Relaxed surfaces of Sc2Ir3Si4 (Cmce)

Miller indices refer to the conventional cell with roughly a = 5.5 Å, b = 14.2 Å, c = 6.9 Å. A slab's termination, or an adsorbate's site, needn't be the most stable one. Unless it was free, the lattice is the bulk crystal's, which may come from another functional.

A (101) slab (30 Ir, 20 Sc and 40 Si atoms), relaxed in PBEsol with the first 22 atoms held:
90
Lattice="8.8357 0 0 0 14.2273 0 0 0 24.3131" pbc="T T F"
Sc 4.947 5.637 10.426
Sc 0.529 8.59 10.426
Sc 2.205 1.476 11.741
Sc 6.623 12.751 11.741
Si 7.01 4.591 12.045
Si 2.592 9.636 12.045
Si 4.943 0.908 12.157
Ir 4.943 3.313 12.157
Ir 0.525 3.801 12.157
Si 0.525 6.205 12.157
Ir 2.734 7.114 12.157
Ir 7.152 7.114 12.157
Si 4.943 8.022 12.157
Ir 4.943 10.426 12.157
Ir 0.525 10.915 12.157
Si 0.525 13.319 12.157
Si 2.876 4.591 12.268
Si 7.294 9.636 12.268
Sc 7.682 1.476 12.572
Sc 3.264 12.751 12.572
Sc 4.939 5.637 13.887
Sc 0.521 8.59 13.887
Si 8.256 0.801 7.703
Sc 5.629 1.802 7.666
Si 1.631 4.744 7.731
Si 3.531 6.497 7.695
Si 7.948 7.73 7.695
Si 6.049 9.483 7.731
Sc 1.211 12.426 7.666
Si 3.838 13.426 7.703
Si 6.637 4.518 7.825
Si 2.219 9.71 7.825
Ir 8.622 3.244 7.988
Ir 4.204 10.983 7.988
Ir 5.827 6.79 8.052
Ir 1.409 7.438 8.052
Ir 4.272 4.238 8.182
Ir 8.69 9.989 8.182
Sc 2.146 1.427 8.334
Sc 6.564 12.8 8.334
Sc 8.336 5.562 9.663
Sc 3.919 8.665 9.663
Ir 2.128 3.829 9.949
Ir 6.545 10.398 9.949
Ir 4.403 0.039 10.019
Si 6.634 0.879 10.004
Si 4.186 2.559 9.953
Ir 6.588 3.284 9.967
Si 2.122 6.241 9.99
Si 6.539 7.987 9.99
Ir 2.17 10.943 9.967
Si 8.604 11.668 9.953
Si 2.217 13.349 10.004
Ir 8.821 14.189 10.019
Si 0.092 2.445 10.165
Si 4.51 11.783 10.165
Si 0.959 2.445 14.148
Si 5.377 11.783 14.148
Ir 5.483 0.039 14.294
Si 3.252 0.879 14.309
Ir 3.298 3.284 14.346
Si 7.765 6.241 14.323
Si 3.347 7.987 14.323
Ir 7.716 10.943 14.346
Si 7.67 13.349 14.309
Ir 1.066 14.189 14.294
Si 5.701 2.559 14.36
Ir 7.759 3.829 14.364
Ir 3.341 10.398 14.364
Si 1.283 11.668 14.36
Sc 1.55 5.562 14.65
Sc 5.968 8.665 14.65
Sc 7.74 1.427 15.98
Sc 3.322 12.8 15.98
Ir 5.615 4.238 16.131
Ir 1.197 9.989 16.131
Ir 1.264 3.244 16.326
Ir 4.059 6.79 16.261
Ir 8.477 7.438 16.261
Ir 5.682 10.983 16.326
Si 3.249 4.518 16.488
Si 7.667 9.71 16.488
Si 1.63 0.801 16.61
Sc 4.258 1.802 16.647
Si 8.255 4.744 16.583
Si 6.356 6.497 16.618
Si 1.938 7.73 16.618
Si 3.837 9.483 16.583
Sc 8.675 12.426 16.647
Si 6.048 13.426 16.61

A (151) slab (30 Ir, 20 Sc and 40 Si atoms), relaxed in PBEsol with the first 28 atoms held:
90
Lattice="8.8357 0 0 -0.4177 12.872 0 0 0 25.9784" pbc="T T F"
Si 4.142 11.385 10.949
Si 3.893 1.286 11.046
Ir 4.525 8.983 11.007
Si 1.158 4.078 11.375
Ir 0.108 9.253 11.414
Ir 2.842 7.195 12.193
Si 1.791 12.37 12.232
Si 8.31 2.29 12.561
Ir 7.26 7.465 12.6
Si 7.643 5.063 12.658
Sc 6.205 10.614 12.715
Sc 5.572 2.95 12.804
Si 3.509 4.878 12.782
Ir 0 0 12.989
Ir 4.418 0 12.989
Si 4.909 7.995 13.197
Sc 2.846 9.922 13.174
Sc 2.213 2.258 13.263
Si 0.775 7.809 13.32
Ir 1.158 5.407 13.379
Si 0.108 10.582 13.418
Si 6.627 0.502 13.746
Ir 5.576 5.677 13.786
Ir 8.31 3.619 14.564
Si 7.26 8.794 14.604
Si 4.525 11.586 14.932
Si 4.276 1.487 15.03
Ir 3.893 3.889 14.971
Si -0.074 6.564 7.651
Ir 1.335 1.53 7.833
Ir 5.767 1.634 8.099
Sc 4.371 4.977 8.104
Si 5.816 9.353 8.071
Sc 3.227 10.07 8.139
Si 7.994 2.255 8.334
Si 3.465 2.353 8.349
Si 1.1 11.993 8.299
Si 5.345 12.116 8.293
Ir 2.034 7.088 8.359
Si 7.188 4.775 8.521
Ir 6.64 7.112 8.491
Sc 1.179 4.15 8.598
Sc -0.099 9.298 8.579
Ir 7.699 12.721 8.662
Si 4.306 7.615 8.771
Ir 3.668 0.029 9.021
Si 5.61 3.117 9.843
Ir 6.354 10.736 9.967
Si 2.76 5.847 10.217
Si 2.117 8.519 10.286
Ir 1.904 10.893 10.345
Sc 1.138 1.413 10.36
Sc 0.075 6.486 10.539
Si 6.85 8.409 10.482
Ir 3.435 3.599 10.64
Ir 7.791 3.583 10.578
Si 8.424 11.626 10.747
Sc 6.684 0.658 10.834
Sc 5.565 5.844 10.897
Sc 2.853 7.028 15.081
Sc 1.734 12.214 15.144
Si -0.006 1.246 15.231
Ir 4.983 9.274 15.338
Sc 8.343 6.386 15.439
Ir 0.627 9.289 15.4
Si 1.568 4.464 15.496
Ir 6.514 1.979 15.634
Sc 7.28 11.459 15.618
Si 6.301 4.353 15.692
Si 5.658 7.025 15.761
Ir 2.064 2.136 16.012
Si 2.808 9.755 16.135
Ir 4.75 12.843 16.957
Si 4.112 5.257 17.207
Ir 0.719 0.151 17.316
Sc 8.517 3.574 17.399
Sc 7.239 8.722 17.38
Ir 1.779 5.76 17.487
Si 1.23 8.097 17.457
Ir 6.384 5.784 17.619
Si 4.953 10.519 17.629
Si 0.424 10.617 17.645
Si 3.073 0.756 17.685
Si 7.318 0.879 17.68
Sc 5.191 2.802 17.839
Si 2.602 3.519 17.907
Sc 4.047 7.895 17.874
Ir 2.651 11.238 17.879
Ir 7.083 11.342 18.145
Si 8.492 6.308 18.327

A (111) slab (18 Ir, 12 Sc and 24 Si atoms), relaxed in PBEsol with the first 21 atoms held:
54
Lattice="7.6185 0 0 -1.9526 8.6173 0 0 0 26.9912" pbc="T T F"
Si 4.33 7.776 11.325
Sc 4.288 4.959 11.558
Sc -0.574 6.669 11.615
Si -0.616 3.852 11.849
Sc 0.402 1.275 12.411
Ir 1.629 4.36 12.543
Ir 3.061 0.155 12.684
Si 3.311 2.622 12.806
Si 2.334 6.64 13.019
Si 5.306 0.664 13.379
Ir 5.666 3.01 13.641
Ir 4.69 7.319 13.641
Si 6.026 5.357 13.903
Si -0.574 7.998 14.263
Si 0.403 3.398 14.476
Ir 0.652 5.865 14.598
Ir 2.085 1.66 14.739
Sc 3.311 4.746 14.871
Si 4.33 2.169 15.433
Sc 7.044 1.062 15.724
Sc 2.335 7.969 15.667
Si 1.489 1.029 7.849
Sc 6.437 1.881 7.811
Sc 1.672 3.686 7.832
Ir 3.784 1.188 8.495
Sc 0.45 6.999 8.477
Si 3.39 7.985 8.657
Si 4.428 3.559 8.771
Ir 3.124 5.572 8.847
Si 5.385 6.242 9.173
Ir -0.917 4.332 9.404
Ir -1.896 8.57 9.507
Si 0.365 2.362 9.92
Si 1.301 5.062 10.269
Si 2.344 0.484 10.409
Ir 2.668 2.923 10.408
Ir 2.072 7.372 10.627
Sc 5.27 1.722 10.793
Si 5.068 6.771 15.925
Sc 6.028 4.292 16.463
Ir -0.327 7.37 16.644
Si 1.344 5.568 16.811
Ir 1.137 3.107 16.899
Si 2.423 1.058 17.15
Si 3.475 3.505 17.603
Ir 3.605 5.971 17.642
Ir 4.916 1.587 17.674
Si 3.874 8.172 18.225
Ir 0.278 0.635 18.273
Si 6.902 2.769 18.525
Ir -0.141 5.047 18.608
Si 5.856 6.72 18.55
Sc 1.175 7.616 18.834
Si 2.096 4.73 19.145

A (011) slab (24 Ir, 16 Sc and 32 Si atoms), relaxed in PBEsol with the first 26 atoms held:
72
Lattice="5.4545 0 0 0 15.8346 0 0 0 26.807" pbc="T T F"
Ir 1.364 5.704 11.735
Ir 4.091 5.704 11.735
Ir 2.727 1.526 11.842
Sc 0 3.148 11.799
Ir 2.727 9.443 11.842
Ir 1.364 13.182 11.949
Ir 4.091 13.182 11.949
Sc 0 15.739 11.885
Si 2.727 15.015 12.787
Si 1.364 11.022 13.005
Si 4.091 11.022 13.005
Si 2.727 7.256 13.111
Sc 0 8.412 13.095
Sc 2.727 4.082 13.712
Si 0 5.239 13.696
Si 1.364 1.472 13.802
Si 4.091 1.472 13.802
Si 0 13.314 14.02
Sc 2.727 12.591 14.922
Ir 1.364 15.147 14.858
Ir 4.091 15.147 14.858
Ir 0 3.051 14.965
Sc 2.727 9.347 15.008
Ir 0 10.969 14.965
Ir 1.364 6.791 15.072
Ir 4.091 6.791 15.072
Si 1.556 14.223 7.587
Si 3.898 14.223 7.587
Sc 2.727 1.052 7.654
Si 0 2.231 7.71
Si 0 10.277 7.946
Ir 1.399 12.05 8.64
Ir 4.055 12.05 8.64
Ir 0 15.713 8.629
Ir 0 8.043 8.743
Sc 2.727 9.54 8.771
Sc 2.727 6.158 8.932
Ir 1.369 3.708 8.981
Ir 4.085 3.708 8.981
Si 0 5.619 9.558
Si 1.265 1.515 9.946
Si 4.19 1.515 9.946
Si 0 13.577 9.943
Sc 2.727 14.833 10.06
Si 1.357 7.863 10.633
Si 4.098 7.863 10.633
Si 2.727 11.641 10.596
Sc 0 10.582 10.651
Si 2.727 3.84 10.962
Si 0 8.655 15.845
Si 0 0.854 16.211
Sc 2.727 1.913 16.156
Si 1.37 4.632 16.174
Si 4.084 4.632 16.174
Sc 0 13.496 16.747
Si 1.463 10.979 16.861
Si 3.992 10.979 16.861
Si 2.727 14.752 16.864
Si 2.727 6.875 17.249
Ir 1.358 8.787 17.826
Ir 4.096 8.787 17.826
Sc 0 6.336 17.875
Sc 0 2.955 18.036
Ir 2.727 4.451 18.064
Ir 1.328 0.444 18.167
Ir 4.126 0.444 18.167
Ir 2.727 12.616 18.178
Si 2.727 2.217 18.861
Si 2.727 10.264 19.097
Sc 0 11.442 19.153
Si 1.171 14.106 19.22
Si 4.284 14.106 19.22

A (111) slab (18 Ir, 12 Sc and 24 Si atoms), relaxed in PBEsol with the first 20 atoms held:
54
Lattice="7.6185 0 0 -1.9526 8.6173 0 0 0 27.282" pbc="T T F"
Sc 4.288 4.959 11.558
Sc -0.574 6.669 11.615
Si -0.616 3.852 11.849
Sc 0.402 1.275 12.411
Ir 1.629 4.36 12.543
Ir 3.061 0.155 12.684
Si 3.311 2.622 12.806
Si 2.334 6.64 13.019
Si 5.306 0.664 13.379
Ir 5.666 3.01 13.641
Ir 4.69 7.319 13.641
Si 6.026 5.357 13.903
Si -0.574 7.998 14.263
Si 0.403 3.398 14.476
Ir 0.652 5.865 14.598
Ir 2.085 1.66 14.739
Sc 3.311 4.746 14.871
Si 4.33 2.169 15.433
Sc 7.044 1.062 15.724
Sc 2.335 7.969 15.667
Sc 6.489 1.798 7.791
Si 1.607 1.409 8.024
Sc 0.525 7.063 8.476
Ir 3.893 1.071 8.573
Si 3.472 7.893 8.678
Si 4.398 3.423 8.755
Ir 3.241 5.468 8.894
Si 5.425 6.343 9.114
Ir -1.858 8.609 9.533
Ir 6.539 4.374 9.564
Si 0.325 2.459 9.884
Si 1.302 5.01 10.193
Si 2.35 0.455 10.426
Ir 2.624 2.902 10.38
Ir 2.104 7.35 10.634
Sc 5.283 1.753 10.818
Si 4.348 7.873 11.338
Si 5.031 6.764 15.944
Sc 6.049 4.268 16.464
Ir -0.344 7.288 16.648
Ir 1.089 3.118 16.902
Si 1.364 5.565 16.856
Si 2.411 1.01 17.089
Si 3.388 3.561 17.398
Ir 4.793 1.646 17.718
Ir 3.619 6.029 17.749
Si 3.954 8.294 18.168
Ir 0.472 0.553 18.388
Si 6.934 2.597 18.527
Si 5.907 6.744 18.604
Ir -0.18 4.95 18.709
Sc 1.236 7.574 18.806
Si 2.107 4.611 19.258
Sc 4.843 4.222 19.491

A (221) slab (30 Ir, 20 Sc and 40 Si atoms), relaxed in PBEsol with the first 31 atoms held:
90
Lattice="7.6185 0 0 -1.9526 14.8059 0 0 0 26.4459" pbc="T T F"
Ir 3.581 1.602 11.143
Sc 5.264 7.853 11.095
Ir 2.605 9.005 11.143
Si 1.379 11.146 11.413
Ir 0 0 11.823
Si 4.287 3.66 12.232
Ir 3.061 5.801 12.502
Ir 2.085 13.204 12.502
Sc 0.402 6.953 12.55
Si 2.355 0.141 12.732
Si 0.36 2.182 12.726
Si -0.616 9.585 12.726
Sc 4.288 10.729 12.753
Ir 6.642 4.139 13.018
Si 5.306 6.097 13.311
Si 3.311 8.138 13.304
Sc -0.574 12.356 13.283
Si 4.33 13.5 13.311
Sc 5.264 1.326 13.486
Ir 2.605 2.478 13.534
Ir 1.629 9.881 13.534
Si 1.379 4.619 13.804
Ir 5.666 8.279 14.214
Si 2.334 11.938 14.623
Sc 0.402 0.426 14.941
Ir 2.085 6.677 14.893
Ir 1.108 14.08 14.893
Si 7.002 3.058 15.117
Sc 4.288 4.202 15.144
Si 0.403 8.42 15.124
Si 6.026 10.46 15.117
Si 6.427 2.083 7.509
Ir 5.029 3.883 7.878
Si -0.361 11.846 7.948
Sc 2.401 5.308 7.971
Si 1.485 8.022 8.1
Si 2.417 0.647 8.162
Sc -1.173 9.053 8.204
Si -0.336 4.473 8.322
Si 3.065 13.317 8.26
Ir 0.96 2.553 8.412
Si 5.353 6.234 8.399
Sc 1.903 10.618 8.536
Ir 5.053 11.98 8.49
Ir 4.746 0.836 8.648
Sc 5.546 14.605 8.663
Ir 3.756 7.968 8.772
Si 3.293 2.934 9.131
Ir 0.038 6.555 9.348
Si 4.395 10.053 9.794
Ir 4.048 5.065 10.136
Sc 0.601 13.507 10.089
Ir 3.151 12.155 10.346
Si 1.334 1.378 10.424
Sc 6.212 2.537 10.421
Si 2.321 6.713 10.386
Si 0.359 8.716 10.427
Ir -0.87 10.733 10.479
Si 3.342 14.648 10.83
Sc 1.374 4.111 10.916
Si 6.302 5.323 10.927
Si 5.429 12.643 10.856
Ir 4.664 12.362 15.453
Si 3.363 1.573 15.647
Sc -0.559 5.804 15.608
Si 4.334 6.879 15.613
Si 3.365 14.351 15.611
Sc 3.293 9.598 15.788
Ir 0.648 10.842 15.79
Ir 1.634 3.223 15.904
Si -0.625 13.029 16.222
Ir 5.659 1.724 16.646
Si 2.325 5.356 16.897
Ir 1.945 0.32 17.259
Ir 0.851 7.441 17.42
Sc 5.721 8.52 17.436
Ir -1.355 11.16 17.52
Sc 1.868 12.505 17.519
Si 0.334 2.037 17.632
Si 6.026 3.834 17.596
Ir 4.669 5.722 17.636
Sc 4.912 14.03 17.803
Si 4.219 0.288 17.935
Si 0.452 9.796 18.016
Sc 3.295 2.988 18.059
Ir 0.625 4.391 18.176
Si 3.186 7.419 18.196
Ir 2.693 9.619 18.237
Si 4.178 11.347 18.354
Si -0.795 6.19 18.533

A (131) slab (24 Ir, 16 Sc and 32 Si atoms), relaxed in PBEsol with the first 26 atoms held:
72
Lattice="8.8357 0 0 -3.7849 9.5935 0 0 0 27.5898" pbc="T T F"
Ir 7.26 1.862 11.572
Si 0.108 5.085 11.594
Sc 0.112 8.014 11.911
Ir -2.101 5.758 12.204
Ir 2.317 5.758 12.204
Sc 4.521 3.503 12.496
Ir 1.158 0.061 12.836
Si 4.525 6.432 12.813
Sc 1.162 2.945 13.112
Ir 5.576 0.423 13.163
Si 7.26 3.645 13.185
Si 3.225 1.083 13.611
Si 7.927 0.934 13.776
Si 2.175 7.703 13.814
Si -1.959 7.554 13.979
Si 2.842 4.992 14.404
Ir 4.525 8.215 14.427
Sc 0.104 5.692 14.477
Si 5.576 2.206 14.776
Ir 0.108 8.577 14.754
Sc 5.58 5.135 15.093
Ir -1.051 2.879 15.386
Ir 3.367 2.879 15.386
Sc 1.154 0.624 15.678
Si 1.158 3.553 15.995
Ir 2.842 6.775 16.018
Si 0.013 4.168 7.574
Si 4.375 4.426 7.578
Sc 1.696 1.971 8.25
Ir 6.61 4.227 8.219
Si 4.165 1.051 8.319
Ir 2.178 4.676 8.405
Si 3.233 7.921 8.552
Sc 7.044 1.25 8.834
Ir 5.324 8.652 9.17
Sc -1.074 6.332 9.311
Ir 1.122 8.639 9.325
Si -1.224 9.173 9.301
Ir 4.478 3.028 9.597
Ir 0.071 3.363 9.924
Sc 4.539 5.88 10.036
Si 1.767 6.445 9.954
Si 6.553 3.915 10.527
Si 0.428 0.982 10.609
Si 2.415 3.805 10.621
Si 5.161 0.895 10.856
Ir 2.815 1.449 11.111
Si -2.727 7.873 11.245
Sc 3.416 8.569 11.387
Sc 6.685 0.069 16.203
Si 3.993 0.765 16.345
Ir -1.549 7.188 16.479
Si 4.941 7.742 16.734
Si -1.149 4.832 16.969
Si 0.838 7.655 16.981
Si 3.549 4.722 17.062
Si -0.501 2.193 17.635
Sc 5.562 2.757 17.554
Ir 1.195 5.274 17.666
Ir 5.624 5.61 17.992
Sc 2.34 2.306 18.279
Si -1.295 9.058 18.289
Ir -3.641 9.591 18.264
Ir 0.993 9.579 18.42
Sc 3.058 7.388 18.756
Si 6.868 0.716 19.038
Ir -0.912 3.962 19.185
Sc -0.431 6.666 19.34
Si -2.9 7.586 19.27
Ir 3.491 4.41 19.371
Si 5.727 4.211 20.012
Si 1.253 4.469 20.015

A (010) slab (24 Ir, 16 Sc and 32 Si atoms), relaxed in PBEsol with the first 32 atoms held:
72
Lattice="6.9512 0 0 0 10.909 0 0 0 29.1273" pbc="T T F"
Ir 5.213 1.364 12.239
Ir 5.213 4.091 12.239
Ir 5.213 6.818 12.239
Ir 5.213 9.545 12.239
Ir 1.738 1.364 12.727
Ir 1.738 4.091 12.727
Ir 1.738 6.818 12.727
Ir 1.738 9.545 12.727
Si 3.656 0 13.517
Si 6.771 2.727 13.517
Si 3.656 5.455 13.517
Si 6.771 8.182 13.517
Sc 6.278 0 14.564
Sc 4.149 2.727 14.564
Sc 6.278 5.455 14.564
Sc 4.149 8.182 14.564
Si 1.738 1.364 15.132
Si 1.738 4.091 15.132
Si 1.738 6.818 15.132
Si 1.738 9.545 15.132
Ir 3.476 0 16.04
Ir 0 2.727 16.04
Ir 3.476 5.455 16.04
Ir 0 8.182 16.04
Si 5.213 1.364 16.948
Si 5.213 4.091 16.948
Si 5.213 6.818 16.948
Si 5.213 9.545 16.948
Sc 0.673 0 17.516
Sc 2.803 2.727 17.516
Sc 0.673 5.455 17.516
Sc 2.803 8.182 17.516
Sc 5.962 2.727 7.768
Sc 5.962 8.182 7.768
Si 1.545 1.569 8.095
Si 1.545 3.885 8.095
Si 1.545 7.024 8.095
Si 1.545 9.34 8.095
Ir 0.1 0 8.971
Ir 3.403 2.727 8.987
Ir 0.1 5.455 8.971
Ir 3.403 8.182 8.987
Si 5.082 1.197 9.805
Si 5.082 4.257 9.805
Si 5.082 6.652 9.805
Si 5.082 9.712 9.805
Sc 2.708 0 10.303
Sc 2.708 5.455 10.303
Sc 0.445 2.727 10.575
Sc 0.445 8.182 10.575
Si 3.291 2.727 11.431
Si 3.291 8.182 11.431
Si 0.164 0 11.451
Si 0.164 5.455 11.451
Si 3.339 0 18.475
Si 3.339 5.455 18.475
Si 0.187 2.727 18.669
Si 0.187 8.182 18.669
Ir 5.17 1.39 19.338
Ir 5.17 4.064 19.338
Ir 5.17 6.845 19.338
Ir 5.17 9.519 19.338
Ir 1.883 1.366 19.804
Ir 1.883 4.088 19.804
Ir 1.883 6.821 19.804
Ir 1.883 9.543 19.804
Si 6.887 0 20.364
Si 6.887 5.455 20.364
Si 3.675 2.727 20.783
Si 3.675 8.182 20.783
Sc 3.867 0 21.267
Sc 3.867 5.455 21.267

A (061) slab (30 Ir, 20 Sc and 40 Si atoms), relaxed in PBEsol with the first 32 atoms held:
90
Lattice="5.4545 0 0 -2.7273 22.0334 0 0 0 26.0363" pbc="T T F"
Si 2.727 21.39 11.018
Si 1.364 4.641 11.115
Si 4.091 4.641 11.115
Ir -1.364 19.319 11.146
Ir 1.364 19.319 11.146
Sc 2.727 12.997 11.446
Ir 2.727 9.868 11.938
Si 2.727 17.432 11.854
Si 2.727 2.304 12.023
Sc 2.727 6.739 12.431
Ir 1.364 0.418 12.731
Ir 4.091 0.418 12.731
Si -1.364 15.096 12.762
Si 1.364 15.096 12.762
Si 0 20.38 12.859
Sc 0 17.561 13.003
Sc 0 8.755 13.118
Ir 0 13.158 13.061
Si 0 5.935 13.262
Ir 1.364 3.865 13.391
Ir 4.091 3.865 13.391
Si -1.364 11.22 13.359
Si 1.364 11.22 13.359
Sc 2.727 19.576 13.69
Si 0 1.978 14.098
Ir 2.727 16.447 14.183
Si 2.727 8.883 14.268
Sc 2.727 13.318 14.675
Ir 1.364 6.996 14.975
Ir 4.091 6.996 14.975
Si -1.364 21.675 15.006
Si 1.364 21.675 15.006
Ir 0 18.258 7.765
Si 0 11.159 7.907
Sc 0 15.588 8.07
Ir 1.403 9.262 8.342
Ir 4.051 9.262 8.342
Si 1.176 2.013 8.405
Si 4.278 2.013 8.405
Si 0 7.314 8.435
Si 2.727 14.814 8.622
Sc 2.727 17.657 8.687
Sc 0 4.498 8.753
Si -1.284 20.082 8.765
Si 1.284 20.082 8.765
Ir 2.727 22.02 8.755
Ir -1.355 12.822 9.016
Ir 1.355 12.822 9.016
Sc 2.727 6.332 9.209
Ir 2.727 3.307 9.578
Si 2.727 10.902 9.558
Si 0 17.689 9.961
Sc 2.727 0.141 10.08
Si 1.483 8.435 10.496
Si 3.971 8.435 10.496
Ir -1.393 15.794 10.493
Ir 1.393 15.794 10.493
Si 0 13.808 10.684
Sc 0 10.97 10.83
Ir 0 6.654 10.899
Sc 0 2.242 11.032
Sc 2.727 2.039 15.088
Si 2.727 4.943 15.098
Ir 0 19.672 15.232
Sc 0 15.37 15.285
Si 0 12.529 15.418
Ir 1.383 10.492 15.625
Ir 4.072 10.492 15.625
Si -1.482 17.887 15.616
Si 1.482 17.887 15.616
Sc 0 4.099 16.011
Si 0 8.591 16.278
Ir 0 0.979 16.547
Si 2.727 15.431 16.55
Sc 2.727 19.982 16.912
Ir -1.367 13.475 17.125
Ir 1.367 13.475 17.125
Sc 2.727 8.506 17.197
Ir 2.727 4.324 17.362
Si 1.191 6.195 17.352
Si 4.264 6.195 17.352
Sc 0 21.835 17.376
Si 2.727 11.456 17.531
Si 1.554 2.285 17.715
Si 3.901 2.285 17.715
Si 0 19.004 17.685
Ir -1.4 17.053 17.768
Ir 1.4 17.053 17.768
Sc 0 11.104 17.906
Si 0 15.148 18.197

A (001) slab (24 Ir, 16 Sc and 32 Si atoms), relaxed in PBEsol with the first 26 atoms held:
72
Lattice="5.4545 0 0 0 14.2273 0 0 0 28.8023" pbc="T T F"
Ir 1.364 3.801 12.663
Ir 4.091 3.801 12.663
Si 1.364 6.205 12.663
Si 4.091 6.205 12.663
Ir 1.364 10.915 12.663
Ir 4.091 10.915 12.663
Si 1.364 13.319 12.663
Si 4.091 13.319 12.663
Sc 2.727 1.476 13.728
Sc 0 8.59 13.728
Si 0 2.522 14.221
Si 2.727 9.636 14.221
Ir 0 0 14.401
Ir 2.727 7.114 14.401
Si 2.727 4.591 14.581
Si 0 11.705 14.581
Sc 0 5.637 15.074
Sc 2.727 12.751 15.074
Si 1.364 0.908 16.139
Si 4.091 0.908 16.139
Ir 1.364 3.313 16.139
Ir 4.091 3.313 16.139
Si 1.364 8.022 16.139
Si 4.091 8.022 16.139
Ir 1.364 10.426 16.139
Ir 4.091 10.426 16.139
Si 2.727 4.45 7.813
Si 0 11.384 7.822
Ir 0 13.697 7.897
Sc 0 5.645 8.283
Sc 2.727 12.689 8.286
Si 1.471 0.965 8.922
Si 3.983 0.965 8.922
Si 1.496 7.878 9.062
Si 3.959 7.878 9.062
Ir 1.342 3.33 9.331
Ir 4.113 3.33 9.331
Ir 1.415 10.312 9.337
Ir 4.04 10.312 9.337
Sc 2.727 5.574 10.35
Sc 0 12.605 10.295
Si 0 4.644 10.828
Si 2.727 11.706 10.814
Ir 2.727 0.013 10.877
Ir 0 7.122 10.903
Si 2.727 2.474 11.116
Si 0 9.572 11.123
Sc 0 1.45 11.514
Sc 2.727 8.525 11.568
Sc 0 12.816 17.235
Sc 2.727 5.664 17.288
Si 0 4.639 17.686
Si 2.727 11.769 17.679
Ir 0 7.101 17.926
Ir 2.727 14.219 17.899
Si 2.727 2.47 17.974
Si 0 9.635 17.988
Sc 0 1.539 18.453
Sc 2.727 8.736 18.507
Ir 1.386 3.783 19.471
Ir 4.069 3.783 19.471
Ir 1.312 11.029 19.466
Ir 4.142 11.029 19.466
Si 1.232 13.463 19.741
Si 4.223 13.463 19.741
Si 1.256 6.149 19.88
Si 4.199 6.149 19.88
Sc 2.727 1.469 20.519
Sc 0 8.652 20.517
Ir 2.727 7.644 20.906
Si 0 2.663 20.989
Si 2.727 9.957 20.98

A (131) slab (24 Ir, 16 Sc and 32 Si atoms), relaxed in PBEsol with the first 29 atoms held:
72
Lattice="8.8357 0 0 -3.7849 9.5935 0 0 0 27.9774" pbc="T T F"
Si -1.193 4.824 11.61
Si 0.775 7.648 11.572
Si 3.509 4.675 11.775
Si -0.525 2.113 12.201
Ir 1.158 5.335 12.223
Sc 5.572 2.813 12.274
Ir 5.576 5.698 12.55
Si -1.576 8.92 12.573
Sc 2.213 2.255 12.89
Ir 0 0 13.182
Ir 4.418 0 13.182
Sc 2.838 7.338 13.475
Si 6.627 0.674 13.792
Ir -0.525 3.896 13.814
Ir 3.893 4.258 14.141
Sc -0.521 6.781 14.091
Si 5.576 7.48 14.164
Si 1.542 4.919 14.589
Si 4.276 1.945 14.792
Si 6.243 4.769 14.754
Si 0.142 1.796 14.957
Ir 6.627 2.456 15.405
Si 1.158 8.827 15.383
Sc -1.58 9.527 15.455
Ir 2.209 2.818 15.732
Si 3.893 6.041 15.755
Sc 3.897 8.97 16.072
Ir 1.684 6.714 16.364
Ir 6.101 6.714 16.364
Ir 1.432 0.258 7.842
Ir 5.867 0.35 8.119
Sc 1.343 2.862 8.061
Si 3.588 1.133 8.236
Si 8.066 1.053 8.259
Si 2.054 7.648 8.651
Si -2.167 7.577 8.759
Si 2.621 5.018 9.008
Ir 4.415 8.327 9.002
Si 5.663 2.337 9.288
Sc 0.028 5.68 9.266
Ir -0.034 8.588 9.344
Sc 5.445 5.187 9.761
Ir -1.019 2.928 9.906
Ir 3.489 2.917 10.009
Sc 1.12 0.668 10.345
Si 1.194 3.531 10.657
Ir 2.917 6.759 10.691
Sc 6.626 0.071 10.883
Si 3.825 0.75 10.973
Ir -1.526 7.104 11.068
Si 4.961 7.822 11.338
Sc -0.476 4.466 16.641
Si -0.521 7.385 16.929
Ir 5.071 0.98 17.057
Sc 5.038 3.915 17.143
Si 2.336 4.608 17.28
Ir 0.673 1.344 17.514
Si 7.181 2.067 17.64
Si 3.014 1.948 17.936
Si -2.999 8.588 18.13
Si 1.59 8.438 18.282
Ir -0.728 9.157 18.44
Sc 3.912 6.643 18.477
Si -2.045 6.18 18.667
Ir 3.653 9.428 18.704
Ir -1.355 3.896 19.218
Sc 0.741 5.934 19.164
Si 0.986 3.203 19.315
Ir 3.217 3.96 19.332
Sc 5.303 1.864 19.662
Si -0.637 1.64 19.977
Si 5.344 4.632 19.952
